Relaxed surfaces of ScSbSe3 (P21/m)

Miller indices refer to the conventional cell with roughly a = 7.1 Å, b = 3.9 Å, c = 9.6 Å, beta = 90.5°. A slab's termination, or an adsorbate's site, needn't be the most stable one. Unless it was free, the lattice is the bulk crystal's, which may come from another functional.

A (001) slab (4 Sb, 4 Sc and 12 Se atoms), relaxed in r2SCAN+D4:
20
Lattice="3.8914 0 0 0 7.0118 0 0 0 31.2032" pbc="T T F"
Se 2.919 4.23 7.443
Se 0.973 0.613 7.54
Sb 0.973 2.941 8.786
Sc 2.919 6.532 9.073
Se 0.973 5.45 10.654
Se 2.919 1.563 10.838
Sc 0.973 0.482 12.421
Sb 2.919 4.07 12.698
Se 0.973 2.782 14.041
Se 2.919 6.397 13.951
Se 2.919 4.224 17.162
Se 0.973 0.609 17.252
Sb 0.973 2.936 18.505
Sc 2.919 6.525 18.782
Se 0.973 5.443 20.366
Se 2.919 1.556 20.549
Sc 0.973 0.474 22.131
Sb 2.919 4.065 22.417
Se 2.919 6.393 23.663
Se 0.973 2.776 23.76
